Relaxed structures: P63/mmc ZrNi3(0001) on F-43m CdSe(111)A

3 cells of ZrNi3(0001) on 4 of CdSe(111)A, with [01-10] along [10-1]; the film is strained by −4.9% and −4.9% in the plane and +4.3% along its normal. The learned potential PET-MAD placed the film on the substrate, for up to three pairs of terminations. DFT then relaxed up to 6 Å on each side of the interface, with the rest of the substrate held and the rest of the film rigid, and the same atoms of each slab alone.

The interface (28 Cd, 54 Ni, 28 Se and 18 Zr atoms), relaxed in r2SCAN+rVV10:
128
Lattice="8.6421 0 0 -4.3211 7.4843 0 0 0 50.4" pbc="T T F"
Se 4.333 2.441 7.306
Se -2.095 6.274 7.311
Se 2.122 6.269 7.31
Cd 4.337 0.007 8.379
Cd 2.609 3.998 8.405
Cd 6.061 3.998 8.398
Cd 4.332 6.992 8.398
Se 0.007 0.017 10.989
Se 4.327 0.004 11.035
Se -2.147 3.741 10.991
Se 2.156 3.742 10.993
Cd 2.181 1.246 11.882
Cd 6.475 1.244 11.881
Cd 0.003 5.009 11.882
Cd 4.327 4.996 11.896
Se 2.161 1.247 14.531
Se 6.482 1.247 14.531
Se 0 4.989 14.531
Se 4.321 4.989 14.531
Cd 0 2.495 15.413
Cd 4.321 2.495 15.413
Cd -2.16 6.237 15.413
Cd 2.16 6.237 15.413
Se 0 2.495 18.059
Se 4.321 2.495 18.059
Se -2.16 6.237 18.059
Se 2.16 6.237 18.059
Cd 0 0 18.941
Cd 4.321 0 18.941
Cd -2.16 3.742 18.941
Cd 2.161 3.742 18.941
Se 0 0 21.587
Se 4.321 0 21.587
Se -2.16 3.742 21.587
Se 2.161 3.742 21.587
Cd 2.161 1.247 22.469
Cd 6.482 1.247 22.469
Cd 0 4.989 22.469
Cd 4.321 4.989 22.469
Se 2.161 1.247 25.115
Se 6.482 1.247 25.115
Se 0 4.989 25.115
Se 4.321 4.989 25.115
Cd 0 2.491 25.918
Cd 4.322 2.483 26.001
Cd -2.15 6.239 26.003
Cd 2.153 6.24 26.009
Se 0.039 2.558 28.502
Se 3.71 2.452 28.616
Se -1.655 5.828 28.619
Se 2.396 6.933 28.594
Cd 1.255 0.435 29.637
Cd 6.23 2.655 29.63
Cd 1.307 4.674 29.623
Cd 4.383 0.099 29.751
Se 4.37 5.092 30.362
Zr 7.232 0.122 31.646
Zr 2.938 2.571 31.649
Zr -1.353 5.113 31.645
Ni 2.921 0.114 32.013
Ni 0.774 1.356 32.042
Ni 5.118 1.371 32.015
Ni -1.371 2.604 32.033
Ni 0.782 3.85 32.046
Ni 5.154 3.804 32.044
Ni 2.873 5.076 32.05
Ni 0.781 6.327 32.016
Ni -3.529 6.41 32.041
Ni 0.104 0.11 34.105
Ni 2.197 1.315 34.097
Ni 6.521 1.399 34.097
Ni 4.429 2.608 34.081
Ni -2.12 3.812 34.098
Ni 2.199 3.892 34.108
Ni 0.108 5.103 34.102
Ni 2.198 6.307 34.078
Ni -2.124 6.387 34.081
Zr 4.381 0.114 34.197
Zr 0.063 2.604 34.233
Zr 4.383 5.1 34.257
Zr 7.261 0.113 36.317
Zr 2.945 2.605 36.318
Zr -1.376 5.105 36.316
Ni 2.869 0.111 36.351
Ni 0.821 1.291 36.363
Ni 5.136 1.418 36.351
Ni -1.457 2.607 36.362
Ni 5.143 3.785 36.365
Ni 0.819 3.918 36.364
Ni 2.863 5.102 36.366
Ni 0.819 6.287 36.351
Ni -3.501 6.413 36.365
Ni 0.131 0.113 38.546
Ni 2.188 1.301 38.547
Ni 6.509 1.418 38.547
Ni 4.452 2.608 38.546
Ni -2.132 3.796 38.547
Ni 2.188 3.913 38.547
Ni 0.131 5.102 38.546
Ni 2.189 6.291 38.547
Ni -2.133 6.408 38.547
Zr 4.382 0.112 38.564
Zr 0.061 2.607 38.564
Zr 4.382 5.101 38.564
Zr 7.266 0.112 40.734
Zr 2.945 2.606 40.734
Zr -1.376 5.101 40.734
Ni 2.898 0.112 40.783
Ni 0.804 1.324 40.784
Ni 5.126 1.397 40.781
Ni -1.423 2.607 40.783
Ni 5.125 3.818 40.784
Ni 0.805 3.891 40.781
Ni 2.898 5.102 40.783
Ni 0.804 6.313 40.784
Ni -3.516 6.386 40.781
Ni 0.077 0.111 42.88
Ni 2.214 1.346 42.881
Ni 6.535 1.375 42.878
Ni 4.398 2.606 42.88
Ni -2.107 3.841 42.881
Ni 2.214 3.87 42.878
Ni 0.077 5.101 42.88
Ni 2.214 6.335 42.881
Ni -2.107 6.365 42.878
Zr 4.384 0.112 43.112
Zr 0.063 2.607 43.112
Zr 4.384 5.102 43.112

The strained slab of P63/mmc ZrNi3(0001) alone (54 Ni and 18 Zr atoms), relaxed in r2SCAN+rVV10:
72
Lattice="8.6421 0 0 -4.3211 7.4843 0 0 0 25.6" pbc="T T F"
Zr 7.27 0.123 7.178
Zr 2.949 2.618 7.178
Zr -1.372 5.113 7.178
Ni 2.959 0.122 7.376
Ni 0.783 1.379 7.376
Ni 5.104 1.359 7.38
Ni -1.362 2.616 7.376
Ni 0.782 3.854 7.38
Ni 5.104 3.873 7.376
Ni 2.959 5.111 7.376
Ni -3.539 6.349 7.38
Ni 0.783 6.368 7.376
Ni 0.12 0.122 9.466
Ni 2.201 1.322 9.461
Ni 6.524 1.415 9.466
Ni 4.441 2.617 9.466
Ni -2.12 3.817 9.461
Ni 2.203 3.91 9.466
Ni 0.12 5.112 9.466
Ni 2.201 6.312 9.461
Ni -2.118 6.405 9.466
Zr 4.388 0.12 9.555
Zr 0.067 2.615 9.555
Zr 4.388 5.11 9.555
Ni 2.873 0.119 11.716
Zr 7.269 0.12 11.67
Ni 0.823 1.302 11.715
Ni 5.143 1.428 11.716
Ni -1.448 2.614 11.716
Zr 2.948 2.615 11.67
Ni 5.144 3.797 11.715
Ni 0.822 3.922 11.716
Zr -1.373 5.109 11.67
Ni 2.873 5.108 11.716
Ni 0.823 6.292 11.715
Ni -3.499 6.417 11.716
Ni 0.136 0.12 13.898
Zr 4.387 0.12 13.916
Ni 2.194 1.309 13.899
Ni 6.514 1.426 13.899
Zr 0.066 2.614 13.916
Ni 4.457 2.615 13.898
Ni -2.127 3.804 13.899
Ni 2.194 3.921 13.899
Ni 0.136 5.11 13.898
Zr 4.387 5.109 13.916
Ni 2.194 6.298 13.899
Ni -2.128 6.415 13.899
Ni 2.903 0.12 16.135
Zr 7.271 0.119 16.086
Ni 0.809 1.331 16.136
Ni 5.131 1.404 16.133
Ni -1.418 2.615 16.135
Zr 2.95 2.614 16.086
Ni 5.13 3.826 16.136
Ni 0.81 3.899 16.133
Zr -1.371 5.109 16.086
Ni 2.903 5.109 16.135
Ni 0.809 6.321 16.136
Ni -3.511 6.394 16.133
Ni 0.082 0.119 18.233
Ni 2.219 1.354 18.233
Ni 6.54 1.383 18.23
Ni 4.403 2.614 18.233
Ni -2.102 3.848 18.233
Ni 2.219 3.877 18.23
Ni 0.082 5.109 18.233
Ni 2.219 6.343 18.233
Ni -2.102 6.372 18.23
Zr 4.389 0.12 18.465
Zr 0.068 2.615 18.465
Zr 4.389 5.11 18.465

The interface (28 Cd, 54 Ni, 28 Se and 18 Zr atoms), relaxed in r2SCAN+rVV10:
128
Lattice="8.6421 0 0 -4.3211 7.4843 0 0 0 50.4" pbc="T T F"
Cd 6.511 1.247 7.154
Se -2.156 6.238 7.966
Se -0.074 2.449 8.196
Se 4.425 2.437 8.177
Se 2.169 6.333 8.175
Cd 2.185 3.738 8.865
Cd -2.152 3.948 9.161
Cd -4.14 7.378 9.162
Cd -0.165 7.38 9.154
Se 2.161 3.742 11.581
Se -2.161 3.747 11.781
Se -4.319 7.482 11.78
Se -0.003 7.481 11.776
Cd 2.161 1.247 12.596
Cd 6.482 1.247 12.596
Cd 0 4.989 12.596
Cd 4.321 4.989 12.596
Se 2.161 1.247 15.242
Se 6.482 1.247 15.242
Se 0 4.989 15.242
Se 4.321 4.989 15.242
Cd 0 2.495 16.124
Cd 4.321 2.495 16.124
Cd -2.16 6.237 16.124
Cd 2.16 6.237 16.124
Se 0 2.495 18.771
Se 4.321 2.495 18.771
Se -2.16 6.237 18.771
Se 2.16 6.237 18.771
Cd 0 0 19.653
Cd 4.321 0 19.653
Cd -2.16 3.742 19.653
Cd 2.161 3.742 19.653
Se 0 0 22.299
Se 4.321 0 22.299
Se -2.16 3.742 22.299
Se 2.161 3.742 22.299
Cd 2.161 1.247 23.181
Cd 6.482 1.247 23.181
Cd 0 4.989 23.181
Cd 4.321 4.989 23.181
Se 4.31 4.756 25.73
Se 1.996 1.195 25.81
Se 6.644 1.176 25.846
Se 0.05 5.109 25.972
Cd 4.338 2.205 26.397
Cd -2.299 6.159 26.664
Cd 0.003 2.605 26.946
Cd 2.376 6.205 26.875
Se 4.495 6.633 28.751
Se 3.856 2.428 28.995
Se -0.489 3.114 29.553
Cd 2.48 0.108 29.896
Cd 2.146 4.236 29.874
Cd 5.631 4.4 29.951
Se 1.251 7.101 30.268
Zr 4.107 7.076 31.621
Zr 4.018 2.125 31.844
Zr -0.286 4.571 31.914
Ni -0.28 2.089 31.991
Ni 6.238 0.865 32.111
Ni 4.045 4.599 32.149
Ni 1.922 5.789 32.059
Ni -2.426 5.853 32.137
Ni -0.299 7.082 32.07
Ni 1.875 0.83 32.233
Ni 6.211 3.313 32.22
Ni 1.905 3.335 32.278
Ni 7.652 0.89 34.101
Ni 3.316 0.806 34.226
Ni 5.558 2.086 34.23
Ni -0.995 3.298 34.208
Ni 1.236 4.611 34.249
Ni 3.311 5.816 34.169
Ni -1.01 5.896 34.213
Ni -3.108 7.078 34.231
Ni 3.321 3.393 34.271
Zr 5.5 4.593 34.337
Zr 1.181 7.093 34.321
Zr 1.164 2.094 34.366
Zr 4.059 2.097 36.45
Zr -0.267 4.597 36.443
Zr 4.051 7.088 36.421
Ni 1.935 0.778 36.485
Ni 6.257 0.911 36.459
Ni -0.346 2.096 36.482
Ni 6.255 3.278 36.473
Ni 1.932 3.412 36.492
Ni 3.98 4.597 36.478
Ni 1.934 5.78 36.472
Ni -2.391 5.903 36.477
Ni -0.332 7.087 36.472
Ni 3.302 0.793 38.664
Ni 7.623 0.91 38.664
Zr 1.175 2.098 38.681
Ni 5.565 2.099 38.663
Ni -1.019 3.288 38.664
Ni 3.302 3.405 38.664
Ni 1.244 4.594 38.663
Zr 5.496 4.593 38.681
Ni 3.302 5.782 38.664
Ni -1.019 5.9 38.664
Ni -3.077 7.089 38.663
Zr 1.175 7.088 38.681
Ni 1.917 0.816 40.901
Ni 6.239 0.888 40.898
Ni -0.309 2.099 40.9
Zr 4.059 2.098 40.852
Ni 6.238 3.31 40.901
Ni 1.918 3.383 40.898
Zr -0.263 4.593 40.852
Ni 4.012 4.594 40.9
Ni 1.917 5.805 40.901
Ni -2.403 5.878 40.898
Ni -0.309 7.088 40.9
Zr 4.059 7.088 40.852
Ni 3.328 0.838 42.999
Ni 7.649 0.867 42.996
Ni 5.512 2.098 42.998
Ni -0.993 3.333 42.999
Ni 3.328 3.362 42.996
Ni 1.191 4.593 42.998
Ni 3.328 5.827 42.999
Ni -0.993 5.856 42.996
Ni -3.13 7.088 42.998
Zr 1.176 2.099 43.23
Zr 5.497 4.594 43.23
Zr 1.176 7.088 43.23
